Relaxed structures from a DFT study of the reaction Cl* + H* → HCl(g) (recombinative desorption) at two bonded surface atoms (Si-Cl and Ge-H) on otherwise H-covered Si(110)

They can include metastable forms and reference structures, such as a clean host or a free molecule. Learned potentials proposed many of the starting structures, and made any amorphous part.

A slab (ClGeH23Si59), relaxed in r2SCAN+rVV10 with the first 24 atoms held:
84
Lattice="11.5311 0 0 0 10.8716 0 0 0 25" pbc="T T F"
H 0 0.499 6
H 3.844 0.499 6
H 7.687 0.499 6
H 1.922 3.578 6
H 5.766 3.578 6
H 9.609 3.578 6
H 0 5.934 6
H 3.844 5.934 6
H 7.687 5.934 6
H 1.922 9.014 6
H 5.766 9.014 6
H 9.609 9.014 6
Si 0 1.359 7.217
Si 3.844 1.359 7.217
Si 7.687 1.359 7.217
Si 1.922 2.718 7.217
Si 5.766 2.718 7.217
Si 9.609 2.718 7.217
Si 0 6.795 7.217
Si 3.844 6.795 7.217
Si 7.687 6.795 7.217
Si 1.922 8.154 7.217
Si 5.766 8.154 7.217
Si 9.609 8.154 7.217
Si 0 0 9.13
Si 3.845 0 9.129
Si 7.686 0 9.129
Si 1.923 4.078 9.13
Si 5.765 4.078 9.133
Si 9.607 4.078 9.128
Si -0.001 5.432 9.127
Si 3.844 5.436 9.132
Si 7.687 5.435 9.131
Si 1.922 9.514 9.129
Si 5.765 9.512 9.131
Si 9.609 9.515 9.128
Si 0 1.369 11.043
Si 3.844 1.36 11.048
Si 7.686 1.363 11.046
Si 9.607 2.723 11.049
Si 11.528 6.791 11.043
Si 1.918 8.147 11.042
Si 5.766 8.147 11.047
Si 9.61 8.152 11.042
Si 1.923 2.722 11.052
Si 5.765 2.72 11.057
Si 3.843 6.79 11.055
Si 7.689 6.792 11.051
Si 3.841 10.847 12.944
Si 0.001 0.014 12.959
Si 1.918 4.082 12.973
Si 5.768 4.09 12.98
Si 9.608 4.079 12.972
Si 3.839 5.442 12.987
Si 7.693 5.446 12.983
Si 11.528 5.442 12.969
Si 1.91 9.513 12.951
Si 5.767 9.5 12.967
Si 9.617 9.52 12.952
Si 7.687 10.862 12.953
Ge 3.829 1.348 14.892
Si 7.706 1.343 14.87
Si 11.524 1.369 14.88
Si 1.895 2.729 14.892
Si 5.791 2.678 14.862
Si 9.606 2.711 14.882
Si 3.83 6.823 14.892
Si 7.703 6.825 14.888
Si 11.529 6.817 14.874
Si 5.766 8.147 14.891
Si 1.914 8.166 14.869
Si 9.617 8.171 14.867
H 3.849 0.456 16.143
H 7.685 0.48 16.089
H 11.526 0.489 16.089
H 1.897 3.601 16.105
H 9.596 3.578 16.099
H 11.526 5.947 16.09
H 3.787 5.968 16.112
H 7.753 5.971 16.109
H 1.904 9.048 16.075
H 5.767 9.037 16.092
H 9.624 9.051 16.076
Cl 5.804 3.807 16.621
